Relaxed structures from a DFT study of cyclo[C(CHCH3)CHCHCHCHCH] adsorbed on Mo(110)

They can include metastable forms and reference structures, such as a clean host or a free molecule. Learned potentials proposed many of the starting structures, and made any amorphous part.

A slab (C8H9Mo64), relaxed in rev-vdW-DF2 with the first 32 atoms held:
81
Lattice="10.9074 0 0 -3.6358 10.2836 0 0 0 25" pbc="T T F"
Mo 0 0 6
Mo 2.727 0 6
Mo 5.454 0 6
Mo 8.181 0 6
Mo -0.909 2.571 6
Mo 1.818 2.571 6
Mo 4.545 2.571 6
Mo 7.272 2.571 6
Mo -1.818 5.142 6
Mo 0.909 5.142 6
Mo 3.636 5.142 6
Mo 6.363 5.142 6
Mo -2.727 7.713 6
Mo 0 7.713 6
Mo 2.727 7.713 6
Mo 5.454 7.713 6
Mo 0.909 1.285 8.226
Mo 3.636 1.285 8.226
Mo 6.363 1.285 8.226
Mo 9.089 1.285 8.226
Mo 0 3.856 8.226
Mo 2.727 3.856 8.226
Mo 5.454 3.856 8.226
Mo 8.181 3.856 8.226
Mo -0.909 6.427 8.226
Mo 1.818 6.427 8.226
Mo 4.545 6.427 8.226
Mo 7.272 6.427 8.226
Mo -1.818 8.998 8.226
Mo 0.909 8.998 8.226
Mo 3.636 8.998 8.226
Mo 6.363 8.998 8.226
Mo 9.98 2.563 10.449
Mo 5.46 0.002 10.463
Mo 1.799 2.579 10.464
Mo 4.531 2.584 10.468
Mo 7.274 2.567 10.458
Mo -1.805 5.126 10.474
Mo 0.927 5.144 10.457
Mo 6.371 5.134 10.452
Mo 3.632 5.16 10.45
Mo -2.724 7.715 10.452
Mo 0.014 7.704 10.473
Mo 2.738 7.725 10.456
Mo 5.455 7.71 10.47
Mo -3.629 10.28 10.466
Mo -0.907 10.282 10.453
Mo 4.551 10.28 10.48
Mo 0.966 1.251 12.596
Mo 3.669 1.252 12.596
Mo 6.363 1.276 12.607
Mo 9.084 1.258 12.6
Mo 5.467 3.839 12.567
Mo 4.562 6.428 12.594
Mo 7.285 6.449 12.575
Mo -0.954 6.478 12.599
Mo -1.807 8.995 12.615
Mo 0.91 9.014 12.601
Mo 3.633 8.994 12.606
Mo 6.375 8.997 12.615
Mo 0 3.826 12.665
Mo 2.775 3.837 12.727
Mo 8.183 3.857 12.691
Mo 1.83 6.383 12.701
H 7.495 4.426 14.508
C 0.12 5.472 14.601
C 9.543 3.386 14.669
C 1.139 3.222 14.78
C -0.049 4.033 14.817
H -0.768 6.107 14.835
H 9.601 2.318 14.946
C 2.465 3.817 14.914
C 2.57 5.264 14.908
C 1.409 6.1 14.886
H 1.039 2.166 15.074
C 8.313 4.048 15.241
H 3.507 5.695 15.274
H 3.245 3.242 15.416
H 1.435 7.077 15.371
H 8.543 4.964 15.804
H 7.753 3.347 15.875

A slab (C8H9Mo64), relaxed in rev-vdW-DF2 with the first 32 atoms held:
81
Lattice="10.9074 0 0 -3.6358 10.2836 0 0 0 25" pbc="T T F"
Mo 0 0 6
Mo 2.727 0 6
Mo 5.454 0 6
Mo 8.181 0 6
Mo -0.909 2.571 6
Mo 1.818 2.571 6
Mo 4.545 2.571 6
Mo 7.272 2.571 6
Mo -1.818 5.142 6
Mo 0.909 5.142 6
Mo 3.636 5.142 6
Mo 6.363 5.142 6
Mo -2.727 7.713 6
Mo 0 7.713 6
Mo 2.727 7.713 6
Mo 5.454 7.713 6
Mo 0.909 1.285 8.226
Mo 3.636 1.285 8.226
Mo 6.363 1.285 8.226
Mo 9.089 1.285 8.226
Mo 0 3.856 8.226
Mo 2.727 3.856 8.226
Mo 5.454 3.856 8.226
Mo 8.181 3.856 8.226
Mo -0.909 6.427 8.226
Mo 1.818 6.427 8.226
Mo 4.545 6.427 8.226
Mo 7.272 6.427 8.226
Mo -1.818 8.998 8.226
Mo 0.909 8.998 8.226
Mo 3.636 8.998 8.226
Mo 6.363 8.998 8.226
Mo 8.183 0.001 10.446
Mo -0.908 2.568 10.448
Mo 6.348 5.124 10.446
Mo 2.729 7.709 10.446
Mo 2.74 0.015 10.459
Mo 1.821 2.571 10.461
Mo 4.545 2.565 10.475
Mo 7.276 2.569 10.469
Mo 3.635 5.137 10.458
Mo 9.073 5.15 10.472
Mo 0.896 5.155 10.465
Mo -2.709 7.713 10.458
Mo -0.003 7.729 10.456
Mo 5.465 7.7 10.472
Mo -3.621 10.276 10.472
Mo 1.821 10.28 10.475
Mo 0.905 1.296 12.597
Mo 3.624 1.281 12.604
Mo 6.376 1.276 12.602
Mo 9.098 1.278 12.614
Mo 0.029 3.824 12.599
Mo 5.464 3.84 12.627
Mo 8.252 3.816 12.598
Mo 2.719 3.858 12.598
Mo 1.852 6.415 12.599
Mo 4.51 6.468 12.625
Mo 0.925 8.997 12.589
Mo 3.656 8.992 12.604
Mo 6.301 9.039 12.603
Mo -0.853 6.406 12.733
Mo 7.259 6.373 12.671
Mo -1.811 8.948 12.7
C 5.865 5.958 14.611
C 7.352 8.018 14.569
H 5.935 3.693 14.7
C 8.373 5.775 14.793
C 7.182 6.581 14.813
H 5.046 6.694 14.823
H 6.451 8.637 14.812
C -1.209 6.377 14.922
C -1.109 7.822 14.919
C -2.273 8.654 14.872
H 8.29 4.716 15.079
C 5.597 4.618 15.273
H -0.18 8.258 15.296
H -0.426 5.808 15.429
H -2.263 9.626 15.368
H 4.531 4.493 15.498
H 6.172 4.499 16.208

A slab (C8H9Mo64), relaxed in rev-vdW-DF2 with the first 32 atoms held:
81
Lattice="10.9074 0 0 -3.6358 10.2836 0 0 0 25" pbc="T T F"
Mo 0 0 6
Mo 2.727 0 6
Mo 5.454 0 6
Mo 8.181 0 6
Mo -0.909 2.571 6
Mo 1.818 2.571 6
Mo 4.545 2.571 6
Mo 7.272 2.571 6
Mo -1.818 5.142 6
Mo 0.909 5.142 6
Mo 3.636 5.142 6
Mo 6.363 5.142 6
Mo -2.727 7.713 6
Mo 0 7.713 6
Mo 2.727 7.713 6
Mo 5.454 7.713 6
Mo 0.909 1.285 8.226
Mo 3.636 1.285 8.226
Mo 6.363 1.285 8.226
Mo 9.089 1.285 8.226
Mo 0 3.856 8.226
Mo 2.727 3.856 8.226
Mo 5.454 3.856 8.226
Mo 8.181 3.856 8.226
Mo -0.909 6.427 8.226
Mo 1.818 6.427 8.226
Mo 4.545 6.427 8.226
Mo 7.272 6.427 8.226
Mo -1.818 8.998 8.226
Mo 0.909 8.998 8.226
Mo 3.636 8.998 8.226
Mo 6.363 8.998 8.226
Mo 1.83 2.581 10.447
Mo 5.448 7.698 10.445
Mo 2.721 0.02 10.455
Mo 5.455 0.002 10.455
Mo 10.904 0.002 10.464
Mo -0.892 2.567 10.456
Mo 4.551 2.565 10.47
Mo 7.286 2.563 10.47
Mo 0.908 5.146 10.461
Mo 3.638 5.141 10.472
Mo 6.37 5.138 10.47
Mo 9.088 5.14 10.456
Mo -0.019 7.725 10.477
Mo 2.723 7.713 10.462
Mo 8.161 7.711 10.452
Mo 4.554 10.267 10.454
Mo 3.661 1.276 12.601
Mo 6.352 1.282 12.608
Mo 0.011 3.886 12.574
Mo 2.732 3.87 12.591
Mo 5.458 3.852 12.611
Mo 8.173 3.871 12.613
Mo -0.892 6.418 12.591
Mo 1.827 6.423 12.62
Mo 4.532 6.422 12.589
Mo 7.291 6.411 12.6
Mo 0.929 8.985 12.593
Mo 3.612 8.988 12.58
Mo 6.361 8.998 12.648
Mo 0.911 1.293 12.66
Mo 9.047 1.324 12.686
Mo -1.814 8.997 12.733
C 1.738 0.298 14.831
C 7.548 8.579 14.831
C 10.157 0.586 14.855
C 0.585 1.159 14.892
C -2.024 9.14 14.919
C 6.381 9.418 14.869
C 8.972 1.409 14.969
H 2.698 0.727 15.144
H 7.43 7.537 15.154
H 8.093 0.823 15.273
H 0.719 2.157 15.313
H -1.059 3.399 15.294
H 5.464 9.004 15.298
H -1.236 8.564 15.408
H 8.09 3.312 15.501
C 9.031 2.756 15.661
H 9.164 2.642 16.755

A slab (C8H9Mo64), relaxed in rev-vdW-DF2 with the first 32 atoms held:
81
Lattice="10.9074 0 0 -3.6358 10.2836 0 0 0 25" pbc="T T F"
Mo 0 0 6
Mo 2.727 0 6
Mo 5.454 0 6
Mo 8.181 0 6
Mo -0.909 2.571 6
Mo 1.818 2.571 6
Mo 4.545 2.571 6
Mo 7.272 2.571 6
Mo -1.818 5.142 6
Mo 0.909 5.142 6
Mo 3.636 5.142 6
Mo 6.363 5.142 6
Mo -2.727 7.713 6
Mo 0 7.713 6
Mo 2.727 7.713 6
Mo 5.454 7.713 6
Mo 0.909 1.285 8.226
Mo 3.636 1.285 8.226
Mo 6.363 1.285 8.226
Mo 9.089 1.285 8.226
Mo 0 3.856 8.226
Mo 2.727 3.856 8.226
Mo 5.454 3.856 8.226
Mo 8.181 3.856 8.226
Mo -0.909 6.427 8.226
Mo 1.818 6.427 8.226
Mo 4.545 6.427 8.226
Mo 7.272 6.427 8.226
Mo -1.818 8.998 8.226
Mo 0.909 8.998 8.226
Mo 3.636 8.998 8.226
Mo 6.363 8.998 8.226
Mo 4.547 2.573 10.446
Mo 6.364 5.14 10.449
Mo 2.713 7.696 10.446
Mo -0.907 10.28 10.447
Mo -0.002 0.017 10.456
Mo 8.199 0.001 10.458
Mo -0.895 2.586 10.459
Mo 1.821 2.568 10.475
Mo 7.287 2.564 10.472
Mo -1.815 5.142 10.461
Mo 0.91 5.137 10.475
Mo 3.64 5.141 10.469
Mo -0.001 7.708 10.458
Mo 5.437 7.721 10.472
Mo 8.168 7.727 10.465
Mo 1.83 10.271 10.472
Mo 0.926 1.285 12.59
Mo 3.657 1.282 12.604
Mo 6.303 1.331 12.602
Mo 2.741 3.849 12.603
Mo -0.011 3.853 12.604
Mo 5.463 3.851 12.614
Mo 8.178 3.869 12.597
Mo -0.916 6.431 12.598
Mo 1.829 6.411 12.626
Mo 4.615 6.389 12.599
Mo 7.301 6.396 12.599
Mo -1.782 8.987 12.599
Mo 0.878 9.042 12.625
Mo 9.098 1.237 12.7
Mo 3.624 8.947 12.672
Mo 6.42 8.978 12.732
C 7.365 0.321 14.567
C 2.234 8.552 14.616
H 2.299 6.289 14.707
H 6.467 0.944 14.811
C 4.74 8.358 14.798
C 3.553 9.168 14.814
H 1.418 9.291 14.825
C 9.811 0.115 14.918
C 8.65 0.951 14.873
C 6.069 8.954 14.923
H 4.654 7.3 15.087
H -0.165 0.548 15.293
C 1.961 7.213 15.279
H 8.664 1.924 15.367
H 6.849 8.382 15.429
H 0.893 7.092 15.499
H 2.531 7.095 16.219

A slab (C8H9Mo64), relaxed in rev-vdW-DF2 with the first 32 atoms held:
81
Lattice="10.9074 0 0 -3.6358 10.2836 0 0 0 25" pbc="T T F"
Mo 0 0 6
Mo 2.727 0 6
Mo 5.454 0 6
Mo 8.181 0 6
Mo -0.909 2.571 6
Mo 1.818 2.571 6
Mo 4.545 2.571 6
Mo 7.272 2.571 6
Mo -1.818 5.142 6
Mo 0.909 5.142 6
Mo 3.636 5.142 6
Mo 6.363 5.142 6
Mo -2.727 7.713 6
Mo 0 7.713 6
Mo 2.727 7.713 6
Mo 5.454 7.713 6
Mo 0.909 1.285 8.226
Mo 3.636 1.285 8.226
Mo 6.363 1.285 8.226
Mo 9.089 1.285 8.226
Mo 0 3.856 8.226
Mo 2.727 3.856 8.226
Mo 5.454 3.856 8.226
Mo 8.181 3.856 8.226
Mo -0.909 6.427 8.226
Mo 1.818 6.427 8.226
Mo 4.545 6.427 8.226
Mo 7.272 6.427 8.226
Mo -1.818 8.998 8.226
Mo 0.909 8.998 8.226
Mo 3.636 8.998 8.226
Mo 6.363 8.998 8.226
Mo 8.184 0 10.44
Mo 4.524 2.553 10.44
Mo 0.909 5.14 10.443
Mo 10.903 0.008 10.47
Mo 1.807 2.57 10.467
Mo 7.258 2.572 10.466
Mo 9.985 2.583 10.461
Mo 3.644 5.126 10.472
Mo 6.361 5.147 10.453
Mo 9.071 5.147 10.478
Mo -2.716 7.727 10.463
Mo 0.009 7.71 10.463
Mo 2.749 7.7 10.464
Mo 5.478 7.716 10.458
Mo -0.91 10.276 10.475
Mo 1.824 10.28 10.46
Mo 3.649 1.247 12.604
Mo 6.42 1.241 12.577
Mo 0.897 1.295 12.602
Mo 9.087 1.3 12.605
Mo 0.005 3.868 12.604
Mo 2.664 3.906 12.614
Mo -0.852 6.442 12.575
Mo 1.816 6.425 12.605
Mo -1.815 9.01 12.596
Mo 0.917 8.997 12.609
Mo 3.637 9.004 12.597
Mo 6.361 9.051 12.581
Mo 5.41 3.799 12.658
Mo 8.186 3.86 12.67
Mo 7.288 6.439 12.721
Mo 4.551 6.472 12.706
C 4.061 3.446 14.591
H 3.069 3.969 14.735
C 7.593 4.958 14.749
H 3.478 1.3 14.819
C 6.52 3.962 14.782
C 5.144 4.409 14.797
C 4.834 5.843 14.875
C 5.922 6.779 14.936
C 7.287 6.358 14.958
H 8.587 4.638 15.094
H 6.766 2.982 15.195
C 4.064 2.115 15.321
H 3.889 6.131 15.348
H 5.703 7.798 15.264
H 8.044 7.022 15.376
H 5.075 1.726 15.498
H 3.556 2.211 16.299
